Relaxed point defects in ZrGe2O6 (P42/mnm)

Each is one defect in a periodic cell, named by the atoms that it adds and removes. Nearby atoms may have rearranged, and its site needn't be the most stable one. Unless it was free, the lattice is the bulk crystal's, which may come from another functional.

One O vacancy (Ge20O59Zr10, charge +2), loosely relaxed in r2SCAN:
89
Lattice="4.5836 0 -8.9835 9.1671 4.5836 0 4.5836 -9.1671 0" pbc="T T T"
Zr 9.186 -9.154 -8.974
O 15.319 -3.16 -8.971
O 10.653 -3.144 -8.982
O 7.692 -1.456 -8.965
Zr 13.765 0.005 -8.977
O 10.578 1.466 -8.973
O 15.189 1.506 -8.962
O 12.285 3.119 -8.938
Ge 11.618 -6.726 -7.661
Ge 6.885 -2.302 -7.474
Ge 11.46 -2.285 -7.496
Ge 16.073 -2.274 -7.488
Ge 11.402 2.254 -7.486
O 10.111 -5.636 -7.38
O 14.643 -5.525 -7.388
O 8.265 -3.66 -7.397
O 12.832 -3.662 -7.369
O 14.681 -0.954 -7.385
O 10.069 -0.934 -7.392
O 8.077 0.905 -7.36
O 12.787 0.914 -7.381
O 8.347 -8.216 -7.288
O 5.529 -0.851 -7.286
O 12.349 -5.99 -6.143
O 7.824 -5.905 -6.136
O 5.926 -3.227 -6.117
O 10.543 -3.245 -6.112
O 15.163 -3.237 -6.084
O 7.816 -1.399 -6.077
O 12.383 -1.371 -6.104
O 10.444 1.335 -6.128
Ge 9.203 -4.582 -6.007
Ge 13.802 -4.551 -6
Ge 4.37 -0.23 -5.95
Ge 9.118 -0.031 -5.99
Ge 13.731 -0.014 -6.002
O 12.257 3.126 -6.049
O 8.393 -8.316 -4.538
Zr 6.945 -6.798 -4.529
O 10.009 -5.478 -4.533
O 5.427 -5.397 -4.509
O 8.38 -3.771 -4.501
O 12.897 -3.799 -4.499
Zr 6.855 -2.361 -4.489
Zr 11.449 -2.283 -4.497
O 5.426 -0.826 -4.526
O 9.995 -0.788 -4.477
O 8.277 0.822 -4.507
O 12.905 0.811 -4.498
O 9.916 3.681 -4.492
Zr 11.324 2.127 -4.434
Zr 11.671 -6.679 -4.346
O 5.983 -7.796 -2.961
Ge 4.584 -4.591 -3.003
Ge 9.198 -4.593 -3.001
Ge 13.822 -4.52 -2.985
O 3.206 -1.381 -2.952
Ge 4.603 0.009 -3.019
Ge 9.108 -0.045 -2.969
O 7.838 -5.932 -2.907
O 10.564 -3.25 -2.894
O 5.931 -3.228 -2.872
O 7.776 -1.369 -2.905
O 12.392 -1.356 -2.902
O 5.977 1.395 -2.942
O 12.453 -5.899 -2.763
O 10.457 1.339 -2.798
Ge 6.89 -6.877 -1.565
O 5.522 -5.529 -1.628
O 10.124 -5.512 -1.603
O 3.641 -3.654 -1.597
O 8.26 -3.629 -1.632
O 12.882 -3.61 -1.599
O 10.082 -0.973 -1.591
O 5.502 -0.924 -1.607
O 3.661 0.927 -1.644
O 8.187 0.909 -1.581
O 10.147 3.701 -1.589
Ge 2.302 -2.269 -1.484
Ge 6.873 -2.29 -1.493
Ge 11.49 -2.284 -1.506
Ge 6.844 2.269 -1.447
O 7.781 -5.998 -0.134
O 6.094 -7.673 -0.027
O 3.136 -6.038 -0.001
Zr 4.59 -4.584 -0.022
Zr 9.206 -4.491 -0.025
O 7.708 -1.47 -0.002
Zr 4.556 -0.014 -0.011

One O vacancy (Ge20O59Zr10, charge +1, atomic moments summing to 0.7 μB), loosely relaxed in r2SCAN:
89
Lattice="4.5836 0 -8.9835 9.1671 4.5836 0 4.5836 -9.1671 0" pbc="T T T"
O 15.269 -3.166 -8.973
O 7.685 -1.448 -8.977
O 15.182 1.51 -8.971
O 12.294 3.097 -8.969
Ge 11.485 -6.858 -7.509
Ge 6.883 -2.293 -7.479
Ge 11.462 -2.287 -7.496
Ge 16.049 -2.286 -7.49
Ge 11.418 2.255 -7.498
O 10.08 -5.51 -7.376
O 14.693 -5.511 -7.393
O 8.236 -3.638 -7.401
O 12.847 -3.627 -7.375
O 10.097 -0.954 -7.397
O 14.674 -0.947 -7.389
O 8.221 0.881 -7.366
O 12.798 0.917 -7.388
O 8.322 -8.222 -7.31
O 5.536 -0.853 -7.303
O 7.801 -5.908 -6.136
O 12.432 -5.905 -6.112
O 5.919 -3.222 -6.115
O 10.535 -3.225 -6.092
O 15.159 -3.227 -6.076
O 7.82 -1.4 -6.075
O 12.388 -1.36 -6.098
O 10.494 1.332 -6.119
O 12.301 3.133 -6.065
Ge 9.178 -4.562 -6.01
Ge 13.804 -4.55 -5.994
Ge 4.399 -0.193 -5.963
Ge 9.152 -0.043 -6
Ge 13.734 -0.01 -6.001
O 8.391 -8.31 -4.538
Zr 6.946 -6.794 -4.507
O 9.986 -5.471 -4.528
O 5.424 -5.398 -4.502
O 8.35 -3.782 -4.493
O 12.931 -3.758 -4.487
Zr 6.851 -2.349 -4.492
Zr 11.471 -2.282 -4.495
O 5.429 -0.818 -4.528
O 10.003 -0.802 -4.482
O 8.297 0.818 -4.517
O 12.912 0.816 -4.493
O 9.976 3.725 -4.484
Zr 11.633 -6.712 -4.433
Zr 11.353 2.169 -4.445
Ge 4.577 -4.589 -2.995
Ge 9.195 -4.593 -2.993
Ge 13.818 -4.523 -2.994
Ge 4.612 0.012 -3.015
Ge 9.118 -0.037 -2.986
O 5.984 -7.791 -2.941
O 7.83 -5.934 -2.872
O 5.932 -3.23 -2.874
O 10.548 -3.248 -2.901
O 3.222 -1.367 -2.941
O 7.791 -1.377 -2.911
O 12.388 -1.356 -2.885
O 5.97 1.383 -2.945
O 12.426 -5.916 -2.835
O 10.475 1.339 -2.828
O 5.517 -5.524 -1.619
O 10.112 -5.522 -1.598
O 3.637 -3.644 -1.597
O 8.252 -3.645 -1.617
O 12.85 -3.635 -1.607
O 10.081 -0.966 -1.6
O 5.518 -0.93 -1.615
O 3.67 0.929 -1.636
O 8.2 0.911 -1.603
O 10.124 3.677 -1.608
Ge 6.885 -6.881 -1.517
Ge 2.3 -2.273 -1.492
Ge 6.877 -2.29 -1.496
Ge 11.465 -2.299 -1.498
Ge 6.849 2.266 -1.487
O 6.055 -7.718 -0.057
O 3.123 -6.052 -0.002
O 7.714 -6.056 -0.01
Zr 4.594 -4.594 -0.014
Zr 9.153 -4.564 -0.003
O 6.07 -3.142 -0.004
O 7.706 -1.463 -0.009
Zr 4.562 -0.004 -0.013
Zr 9.176 0.005 -0.003
O 6.018 1.458 -0.009
Zr 9.169 4.582 -0.005

One Zr vacancy (Ge20O60Zr9, charge -4), loosely relaxed in r2SCAN:
89
Lattice="4.5836 0 -8.9835 9.1671 4.5836 0 4.5836 -9.1671 0" pbc="T T T"
O 7.623 -5.96 -8.981
Zr 13.885 -4.672 -8.957
O 15.143 -3.043 -8.976
Ge 11.377 -6.874 -7.541
Ge 16.109 -2.355 -7.473
Ge 11.46 -2.295 -7.499
Ge 6.803 -2.217 -7.502
Ge 11.547 2.284 -7.544
O 8.2 -8.197 -7.403
O 10.045 -5.479 -7.431
O 12.815 -3.654 -7.402
O 5.555 -0.952 -7.409
O 10.106 -0.933 -7.435
O 12.871 0.889 -7.438
O 14.654 -5.527 -7.296
O 8.211 -3.625 -7.314
O 14.697 -0.964 -7.311
O 8.275 0.944 -7.334
Ge 4.591 0.014 -6.231
O 12.334 -5.923 -6.107
O 5.942 -3.245 -6.069
O 10.526 -3.23 -6.096
O 15.064 -3.224 -6.055
O 7.855 -1.359 -6.086
O 12.376 -1.365 -6.088
O 10.592 1.335 -6.114
O 5.945 1.391 -6.116
O 12.413 3.201 -6.13
O 7.793 -5.921 -6.045
Ge 9.155 -4.595 -5.984
Ge 9.224 -0.007 -6.015
Ge 13.745 -0.002 -5.984
Ge 13.705 -4.582 -5.943
O 8.363 -8.343 -4.539
Zr 6.877 -6.943 -4.473
O 5.411 -5.425 -4.482
O 9.975 -5.423 -4.486
O 12.887 -3.78 -4.451
O 8.334 -3.743 -4.48
Zr 6.873 -2.255 -4.524
Zr 11.463 -2.328 -4.467
O 5.447 -0.805 -4.538
O 10.001 -0.842 -4.511
O 8.36 0.838 -4.506
O 12.924 0.841 -4.509
Zr 6.875 2.29 -4.496
Zr 11.459 2.359 -4.519
O 9.972 3.757 -4.453
Ge 4.59 -4.582 -3.008
Ge 9.112 -4.578 -2.976
Ge 4.63 -0.004 -3.048
Ge 9.18 0.01 -3.008
O 5.922 -7.785 -2.862
O 12.389 -5.977 -2.876
O 7.743 -5.92 -2.877
O 5.96 -3.22 -2.903
O 10.48 -3.226 -2.906
O 3.271 -1.36 -2.936
O 7.809 -1.355 -2.895
O 12.393 -1.339 -2.921
O 6.001 1.338 -2.883
O 10.542 1.336 -2.947
Ge 13.743 -4.598 -2.763
O 10.061 -5.529 -1.657
O 3.638 -3.62 -1.68
O 10.124 -0.959 -1.678
O 3.681 0.941 -1.694
O 5.464 -5.473 -1.553
O 8.23 -3.651 -1.556
O 12.779 -3.634 -1.583
O 5.52 -0.932 -1.588
O 8.29 0.895 -1.56
O 10.134 3.613 -1.589
Ge 11.532 -2.367 -1.489
Ge 6.875 -2.29 -1.491
Ge 2.225 -2.229 -1.519
Ge 6.788 -6.869 -1.447
Ge 6.958 2.29 -1.45
O 6.143 -7.766 -0.004
O 7.738 -6.008 -0.001
Zr 4.44 -4.451 -0.002
O 6.024 -3.111 -0.004
O 3.19 -1.541 -0.015
O 7.728 -1.474 -0.004
Zr 9.312 -0.134 -0.006
Zr 4.451 0.086 -0.034
O 6.013 1.424 -0.006
O 10.712 1.375 -0.011
O 7.608 3.182 -0.004

One Zr vacancy (Ge20O60Zr9, charge -3, atomic moments summing to 0.9 μB), loosely relaxed in r2SCAN:
89
Lattice="4.5836 0 -8.9835 9.1671 4.5836 0 4.5836 -9.1671 0" pbc="T T T"
O 7.631 -5.972 -8.982
Zr 13.857 -4.661 -8.96
O 15.155 -3.057 -8.978
Ge 11.381 -6.876 -7.538
Ge 11.46 -2.294 -7.498
Ge 16.099 -2.345 -7.477
Ge 6.818 -2.231 -7.501
Ge 11.544 2.289 -7.543
O 8.203 -8.205 -7.405
O 10.05 -5.487 -7.426
O 12.817 -3.652 -7.398
O 5.545 -0.956 -7.409
O 10.104 -0.933 -7.429
O 12.865 0.897 -7.434
O 14.66 -5.528 -7.312
O 8.214 -3.628 -7.32
O 14.697 -0.96 -7.319
O 8.269 0.946 -7.347
Ge 4.59 0.013 -6.198
O 7.798 -5.928 -6.055
O 12.339 -5.926 -6.108
O 5.939 -3.238 -6.077
O 10.528 -3.231 -6.097
O 15.077 -3.231 -6.065
O 7.841 -1.351 -6.092
O 12.377 -1.363 -6.09
O 10.587 1.34 -6.116
O 5.943 1.378 -6.119
O 12.415 3.211 -6.132
Ge 9.158 -4.594 -5.984
Ge 9.218 -0.002 -6.016
Ge 13.743 -0.003 -5.987
Ge 13.71 -4.585 -5.95
O 8.36 -8.34 -4.534
Zr 6.879 -6.931 -4.475
O 5.41 -5.424 -4.484
O 9.974 -5.425 -4.485
O 12.898 -3.776 -4.454
O 8.338 -3.745 -4.481
Zr 6.875 -2.259 -4.517
Zr 11.46 -2.326 -4.474
O 5.438 -0.809 -4.536
O 9.997 -0.84 -4.511
O 8.361 0.84 -4.506
O 12.925 0.839 -4.507
Zr 6.875 2.291 -4.496
Zr 11.456 2.346 -4.517
O 9.975 3.756 -4.457
Ge 4.591 -4.581 -3.005
Ge 9.117 -4.583 -2.975
Ge 4.625 -0.001 -3.041
Ge 9.177 0.01 -3.007
O 5.92 -7.795 -2.859
O 12.392 -5.964 -2.872
O 7.748 -5.925 -2.875
O 5.959 -3.222 -2.902
O 10.494 -3.234 -2.899
O 3.257 -1.354 -2.926
O 7.808 -1.353 -2.894
O 12.396 -1.347 -2.914
O 5.996 1.341 -2.883
O 10.537 1.344 -2.936
Ge 13.745 -4.598 -2.793
O 3.639 -3.624 -1.672
O 10.121 -0.956 -1.671
O 3.675 0.943 -1.679
O 5.47 -5.481 -1.558
O 10.066 -5.531 -1.645
O 8.231 -3.651 -1.562
O 12.79 -3.629 -1.583
O 5.518 -0.933 -1.593
O 8.285 0.902 -1.565
O 10.131 3.619 -1.586
Ge 11.517 -2.354 -1.49
Ge 6.875 -2.291 -1.493
Ge 2.236 -2.24 -1.514
Ge 6.954 2.291 -1.453
Ge 6.791 -6.873 -1.449
O 6.102 -7.763 -0.001
O 7.727 -6.021 -0.002
Zr 4.457 -4.464 -0.002
O 6.028 -3.112 -0.003
O 3.18 -1.527 -0.013
O 7.724 -1.473 -0.004
Zr 9.294 -0.121 -0.006
Zr 4.478 0.075 -0.031
O 6.024 1.436 -0.006
O 10.703 1.387 -0.01
O 7.649 3.179 -0.007

One Ge vacancy (Ge19O60Zr10, charge -4), loosely relaxed in r2SCAN:
89
Lattice="4.5836 0 -8.9835 9.1671 4.5836 0 4.5836 -9.1671 0" pbc="T T T"
Zr 13.79 -4.587 -8.969
Zr 9.145 -0.026 -8.966
Zr 4.589 0.009 -8.646
O 8.057 -8.076 -7.525
Ge 11.473 -6.807 -7.496
Ge 6.92 -2.345 -7.536
Ge 11.468 -2.307 -7.495
Ge 15.992 -2.24 -7.514
O 5.675 -1.106 -7.544
Ge 11.432 2.231 -7.503
O 14.613 -5.543 -7.376
O 10.079 -5.442 -7.413
O 8.25 -3.655 -7.359
O 12.786 -3.67 -7.383
O 10.151 -0.93 -7.388
O 14.666 -0.929 -7.37
O 12.83 0.86 -7.423
O 8.301 0.966 -7.392
O 12.331 3.151 -6.255
O 10.586 -7.731 -6.243
O 7.765 -5.898 -6.073
O 5.977 -3.274 -6.088
O 10.523 -3.223 -6.09
O 15.026 -3.218 -6.107
O 7.886 -1.364 -6.132
O 12.403 -1.381 -6.091
O 10.532 1.339 -6.051
O 12.38 -5.917 -6.033
Ge 9.145 -4.591 -5.971
Ge 9.202 0.022 -5.988
Ge 13.769 -0.001 -5.98
Ge 13.716 -4.608 -5.941
Zr 6.825 -2.153 -4.552
Zr 6.669 2.094 -4.573
Zr 11.657 2.501 -4.584
Zr 6.921 -7.02 -4.524
O 5.408 -5.457 -4.49
O 9.961 -5.437 -4.485
O 8.348 -3.711 -4.483
Zr 11.462 -2.309 -4.49
O 10.015 -0.828 -4.501
O 8.295 0.79 -4.5
O 12.943 0.845 -4.51
O 10.039 3.799 -4.453
O 12.912 -3.762 -4.44
O 8.316 -8.281 -4.236
O 5.465 -0.856 -4.244
Ge 4.629 -4.59 -3.029
Ge 9.111 -4.581 -3.002
Ge 9.209 0.038 -3.025
O 10.539 1.401 -2.984
O 12.368 -5.966 -2.949
O 7.755 -5.922 -2.881
Ge 13.718 -4.62 -2.896
O 5.993 -3.251 -2.911
O 10.522 -3.236 -2.899
O 7.852 -1.368 -2.879
O 12.413 -1.386 -2.908
Ge 4.596 0.007 -2.935
O 5.899 -7.799 -2.847
O 3.216 -1.339 -2.819
O 5.958 1.369 -2.794
O 3.671 -3.663 -1.697
O 10.121 -0.916 -1.672
O 5.497 -5.507 -1.58
O 10.082 -5.497 -1.612
O 8.227 -3.662 -1.593
O 8.28 0.948 -1.599
Ge 6.842 -6.878 -1.498
O 12.796 -3.682 -1.517
Ge 2.235 -2.299 -1.542
Ge 6.891 -2.301 -1.53
Ge 11.485 -2.317 -1.513
O 5.557 -0.939 -1.534
O 3.643 0.95 -1.514
Ge 6.923 2.339 -1.515
O 10.059 3.635 -1.519
O 3.034 -5.936 -0.05
O 10.502 -3.006 -0.052
O 3.236 -1.591 -0.064
O 10.736 1.313 -0.065
O 6.049 -7.677 -0.003
O 7.693 -5.998 -0.008
Zr 4.525 -4.526 -0.039
O 6.039 -3.115 -0.012
O 7.743 -1.504 -0.009
Zr 9.194 -0.045 -0.041
O 6.056 1.44 -0.018
O 7.672 3.135 -0.016

One Ge vacancy (Ge19O60Zr10, charge -3, atomic moments summing to 0.9 μB), loosely relaxed in r2SCAN:
89
Lattice="4.5836 0 -8.9835 9.1671 4.5836 0 4.5836 -9.1671 0" pbc="T T T"
Zr 13.791 -4.588 -8.972
Zr 9.148 -0.024 -8.962
Zr 4.587 0.013 -8.657
O 8.057 -8.075 -7.512
Ge 11.475 -6.802 -7.496
Ge 6.924 -2.355 -7.531
Ge 11.469 -2.308 -7.492
Ge 15.985 -2.234 -7.514
O 5.67 -1.113 -7.535
Ge 11.431 2.23 -7.51
O 14.617 -5.543 -7.372
O 10.081 -5.45 -7.412
O 8.253 -3.66 -7.356
O 12.79 -3.669 -7.382
O 10.149 -0.929 -7.383
O 14.666 -0.923 -7.369
O 12.83 0.871 -7.422
O 8.299 0.969 -7.385
O 12.343 3.164 -6.271
O 10.581 -7.74 -6.249
O 7.768 -5.901 -6.076
O 5.975 -3.269 -6.087
O 10.526 -3.227 -6.09
O 15.031 -3.218 -6.11
O 7.882 -1.362 -6.135
O 12.404 -1.377 -6.091
O 12.377 -5.918 -6.034
Ge 9.15 -4.592 -5.97
Ge 9.207 0.024 -5.985
Ge 13.764 0.001 -5.982
O 10.539 1.344 -6.05
Ge 13.715 -4.607 -5.943
Zr 6.673 2.098 -4.569
Zr 11.658 2.504 -4.584
Zr 6.921 -7.01 -4.523
O 5.409 -5.45 -4.492
O 9.96 -5.44 -4.485
O 8.35 -3.713 -4.482
Zr 11.462 -2.308 -4.491
Zr 6.838 -2.154 -4.547
O 10.012 -0.828 -4.5
O 8.294 0.792 -4.501
O 12.943 0.849 -4.511
O 10.042 3.797 -4.456
O 12.917 -3.76 -4.442
O 8.31 -8.293 -4.238
O 5.45 -0.869 -4.244
O 12.368 -5.964 -2.951
Ge 4.625 -4.591 -3.028
Ge 9.114 -4.582 -3
Ge 9.209 0.043 -3.025
O 10.54 1.402 -2.984
O 7.756 -5.923 -2.883
Ge 13.717 -4.622 -2.902
O 5.989 -3.248 -2.91
O 10.525 -3.239 -2.897
O 7.848 -1.362 -2.876
O 12.413 -1.383 -2.907
Ge 4.592 0.003 -2.928
O 5.904 -7.803 -2.849
O 3.213 -1.34 -2.817
O 5.956 1.361 -2.798
O 3.668 -3.661 -1.696
O 10.122 -0.918 -1.673
O 5.499 -5.51 -1.582
O 10.082 -5.502 -1.614
O 8.226 -3.661 -1.595
O 8.279 0.952 -1.601
Ge 6.846 -6.876 -1.499
O 12.801 -3.681 -1.521
Ge 2.23 -2.301 -1.542
Ge 6.892 -2.302 -1.526
Ge 11.485 -2.318 -1.516
O 5.551 -0.944 -1.532
O 3.641 0.949 -1.513
Ge 6.922 2.337 -1.52
O 10.057 3.636 -1.52
O 10.507 -3.008 -0.051
O 3.222 -1.583 -0.059
O 10.737 1.314 -0.062
O 6.048 -7.683 -0.002
O 7.693 -6.001 -0.009
O 3.041 -5.945 -0.048
Zr 4.527 -4.524 -0.039
O 6.041 -3.115 -0.01
O 7.739 -1.503 -0.007
Zr 9.191 -0.047 -0.044
O 6.057 1.443 -0.023
O 7.673 3.142 -0.02

One interstitial O atom (Ge20O61Zr10, charge -2), loosely relaxed in r2SCAN:
91
Lattice="4.5836 0 -8.9835 9.1671 4.5836 0 4.5836 -9.1671 0" pbc="T T T"
Zr 9.381 -8.995 -8.974
O 12.204 -6.07 -8.961
Zr 13.682 -4.585 -8.98
O 10.612 -3.201 -8.971
O 15.167 -3.155 -8.958
O 7.791 -1.598 -8.972
O 12.284 -1.514 -8.972
O 16.637 -1.36 -8.955
Zr 13.816 -0.108 -8.969
O 15.218 1.412 -8.974
O 10.608 1.484 -8.962
O 12.348 3.16 -8.959
Zr 8.905 0.135 -8.94
O 6.824 0.809 -8.765
Ge 6.916 -2.379 -7.49
Ge 11.379 -2.302 -7.493
Ge 11.507 2.295 -7.506
O 8.24 -8.242 -7.38
Ge 11.52 -6.953 -7.429
O 14.661 -5.534 -7.374
O 8.274 -3.74 -7.406
Ge 16.019 -2.334 -7.45
O 5.489 -1.006 -7.359
O 10.089 -0.918 -7.423
O 12.872 0.927 -7.406
O 10.156 -5.536 -7.266
O 12.802 -3.665 -7.35
O 14.648 -0.978 -7.307
O 8.47 1.067 -7.161
O 7.801 -5.98 -6.08
O 15.113 -3.259 -6.054
O 5.982 -3.244 -6.052
O 7.846 -1.36 -6.143
O 12.353 -1.348 -6.109
O 5.967 1.304 -6.088
O 10.676 1.318 -6.05
O 12.387 3.225 -6.082
O 12.388 -5.934 -6.029
Ge 9.182 -4.573 -5.986
Ge 13.748 -4.602 -5.977
O 10.516 -3.194 -6.043
Ge 4.576 -0.046 -5.998
Ge 9.298 -0.019 -5.958
Ge 13.752 0.014 -5.985
O 8.348 -8.365 -4.497
O 5.389 -5.424 -4.503
O 9.991 -5.439 -4.474
O 8.322 -3.783 -4.483
O 12.914 -3.784 -4.472
Zr 11.557 -2.253 -4.465
Zr 6.981 -2.215 -4.501
O 10.006 -0.865 -4.45
O 5.448 -0.814 -4.487
O 8.367 0.804 -4.462
O 12.897 0.815 -4.494
Zr 6.856 2.249 -4.466
Zr 11.465 2.327 -4.461
O 9.99 3.739 -4.468
Zr 6.917 -6.852 -4.448
Ge 9.172 -4.601 -2.982
Ge 13.716 -4.63 -2.964
Ge 4.615 -4.493 -3.015
O 5.892 -3.065 -2.954
Ge 4.629 -0.016 -2.968
Ge 9.158 0.01 -2.958
O 5.883 -7.812 -2.883
O 7.851 -5.983 -2.884
O 10.508 -3.233 -2.918
O 3.268 -1.402 -2.863
O 10.544 1.34 -2.874
O 7.83 3.161 -2.885
O 12.444 -1.415 -2.82
O 7.783 -1.332 -2.842
O 5.996 1.347 -2.849
O 5.726 -5.253 -1.799
O 3.666 0.96 -1.715
O 10.104 -5.51 -1.571
O 12.698 -3.791 -1.598
O 3.669 -3.719 -1.578
O 8.207 -3.662 -1.617
O 10.08 -0.974 -1.642
O 10.132 3.638 -1.592
Ge 6.743 -6.9 -1.453
Ge 2.342 -2.363 -1.467
Ge 11.438 -2.36 -1.487
Ge 6.782 -2.276 -1.469
O 5.483 -0.885 -1.51
O 8.265 0.919 -1.534
Ge 6.919 2.306 -1.43
O 5.185 -6.943 -0.331
Zr 4.682 -4.904 -0.045

One interstitial O atom (Ge20O61Zr10, charge -1, atomic moments summing to 0.9 μB), loosely relaxed in r2SCAN:
91
Lattice="4.5836 0 -8.9835 9.1671 4.5836 0 4.5836 -9.1671 0" pbc="T T T"
O 12.221 -6.118 -8.972
Zr 13.669 -4.57 -8.982
O 10.626 -3.201 -8.975
O 15.176 -3.151 -8.973
O 7.747 -1.542 -8.961
O 12.276 -1.51 -8.976
Zr 13.749 -0.051 -8.968
Zr 4.722 0.051 -8.964
O 15.218 1.418 -8.973
O 10.607 1.473 -8.955
O 12.321 3.14 -8.953
Zr 8.927 0.143 -8.92
O 6.687 0.788 -8.526
Ge 6.915 -2.384 -7.481
Ge 11.389 -2.294 -7.493
Ge 16.033 -2.325 -7.488
Ge 11.477 2.296 -7.48
O 8.271 -8.227 -7.384
Ge 11.535 -6.925 -7.361
O 14.643 -5.542 -7.381
O 8.294 -3.732 -7.434
O 12.797 -3.669 -7.351
O 14.675 -0.964 -7.36
O 10.089 -0.919 -7.419
O 12.866 0.945 -7.381
O 10.153 -5.572 -7.288
O 5.449 -1.059 -7.325
O 8.475 1.066 -7.156
O 7.813 -5.964 -6.113
O 6.009 -3.268 -6.05
O 15.118 -3.257 -6.092
O 10.521 -3.204 -6.06
O 7.841 -1.358 -6.14
O 12.372 -1.346 -6.121
O 12.355 3.254 -6.081
O 12.386 -5.926 -6.012
Ge 9.18 -4.57 -5.991
Ge 13.754 -4.6 -5.981
Ge 4.585 -0.038 -5.978
Ge 13.773 0.011 -5.994
O 5.967 1.306 -6.018
O 10.663 1.315 -6.031
Ge 9.294 -0.026 -5.942
O 8.33 -8.372 -4.476
Zr 6.901 -6.858 -4.519
O 5.387 -5.421 -4.507
O 10 -5.426 -4.485
O 8.33 -3.771 -4.493
O 12.918 -3.779 -4.483
Zr 11.56 -2.255 -4.483
Zr 6.973 -2.209 -4.496
O 5.418 -0.836 -4.465
O 8.367 0.795 -4.45
O 12.908 0.832 -4.507
Zr 11.475 2.343 -4.458
O 9.982 3.738 -4.473
O 10.003 -0.876 -4.443
Zr 6.87 2.255 -4.427
O 5.901 -7.798 -2.954
Ge 9.188 -4.577 -2.997
Ge 13.73 -4.604 -2.972
Ge 4.586 -4.485 -3.025
Ge 4.601 -0.018 -2.956
Ge 9.176 0.005 -2.95
O 7.858 -5.967 -2.929
O 10.514 -3.22 -2.921
O 5.896 -3.081 -2.94
O 10.552 1.339 -2.868
O 7.827 3.18 -2.861
O 3.262 -1.399 -2.843
O 12.431 -1.391 -2.843
O 7.789 -1.335 -2.832
O 5.946 1.353 -2.838
O 5.673 -5.294 -1.799
O 3.596 0.957 -1.666
Ge 6.83 -6.83 -1.591
O 10.092 -5.508 -1.575
O 12.714 -3.766 -1.607
O 3.679 -3.709 -1.556
O 8.199 -3.673 -1.628
O 10.094 -0.96 -1.601
O 8.246 0.931 -1.557
O 10.139 3.656 -1.598
Ge 2.343 -2.367 -1.461
Ge 6.783 -2.265 -1.475
Ge 11.44 -2.347 -1.5
O 5.467 -0.876 -1.494
Ge 6.887 2.309 -1.433
O 5.373 -7.106 -0.429
O 3.031 -6.032 -0.002
Zr 4.727 -4.869 -0.035

One interstitial Zr atom (Ge20O60Zr11, charge +4), loosely relaxed in r2SCAN:
91
Lattice="4.5836 0 -8.9835 9.1671 4.5836 0 4.5836 -9.1671 0" pbc="T T T"
O 15.266 -3.101 -8.957
O 12.423 -6.178 -8.892
O 10.361 1.516 -8.813
Ge 9.045 2.295 -7.582
Zr 10.818 -7.081 -7.467
O 14.606 -5.362 -7.452
Ge 6.762 -2.322 -7.478
Ge 16.105 -2.234 -7.488
Ge 11.698 2.112 -7.481
O 8.449 -8.109 -7.398
O 9.998 -5.306 -7.388
O 8.104 -3.64 -7.387
Ge 11.441 -2.282 -7.419
O 14.706 -0.942 -7.358
O 5.526 -0.848 -7.365
O 8.166 0.719 -7.424
O 12.76 0.703 -7.416
O 12.682 -3.723 -7.293
O 10.177 -0.857 -7.281
O 12.478 -6.152 -6.252
O 10.328 1.566 -6.258
O 12.369 3.179 -6.159
O 7.834 -5.934 -6.099
O 5.8 -3.206 -6.129
O 15.151 -3.201 -6.123
O 10.409 -3.132 -6.087
O 7.75 -1.451 -6.063
Ge 9.068 -4.478 -5.981
Ge 13.792 -4.435 -5.956
O 12.431 -1.464 -6.04
Ge 13.728 -0.087 -5.971
Ge 9.063 -0.177 -5.931
Ge 4.533 -0.071 -5.917
O 5.826 1.265 -5.721
O 8.174 -8.463 -4.485
Zr 6.908 -6.833 -4.492
O 5.451 -5.363 -4.469
O 10.055 -5.335 -4.543
O 8.251 -3.821 -4.452
O 12.816 -3.843 -4.492
Zr 6.737 -2.396 -4.486
O 10.004 -0.794 -4.479
O 8.286 0.796 -4.523
O 12.83 0.77 -4.529
O 9.949 3.75 -4.53
Zr 11.58 -6.748 -4.444
Zr 11.367 -2.334 -4.446
O 5.297 -0.925 -4.442
Zr 11.458 2.314 -4.442
O 5.914 -7.794 -2.952
Ge 9.192 -4.651 -3.009
Ge 4.547 -4.625 -2.995
Ge 13.756 -4.551 -3.003
O 7.816 -1.426 -2.958
Ge 9.075 -0.005 -2.999
Ge 4.551 0.057 -3.014
O 7.887 -6.05 -2.879
O 3.181 -1.413 -2.857
O 12.441 -1.425 -2.907
O 5.875 1.447 -2.934
O 10.388 1.379 -2.925
O 12.371 -5.964 -2.778
O 5.813 -3.204 -2.848
O 10.474 -3.23 -2.835
O 3.504 -3.697 -1.663
O 8.072 -3.739 -1.732
O 5.632 -0.853 -1.726
O 10.128 -0.939 -1.673
O 12.772 -3.689 -1.604
Ge 6.863 -2.285 -1.568
O 10.063 3.64 -1.648
Ge 6.941 -6.955 -1.541
O 5.581 -5.475 -1.523
O 10.046 -5.457 -1.498
Ge 2.165 -2.332 -1.53
Ge 11.511 -2.294 -1.508
O 3.679 0.822 -1.537
O 8.081 0.825 -1.526
Ge 6.728 2.279 -1.496
O 5.944 -7.826 -0.279
Zr 4.492 -4.438 -0.073
Zr 9.017 -4.212 -0.067
Zr 4.667 -0.435 -0.058
Zr 9.244 -0.143 -0.06
Zr 9.075 4.445 -0.07
O 3.12 -5.996 -0.019
O 5.784 -2.763 -0.005
O 7.906 -1.801 -0.011
O 3.024 -1.535 -0.009
O 10.483 1.494 -0.011
O 7.659 2.974 0.001
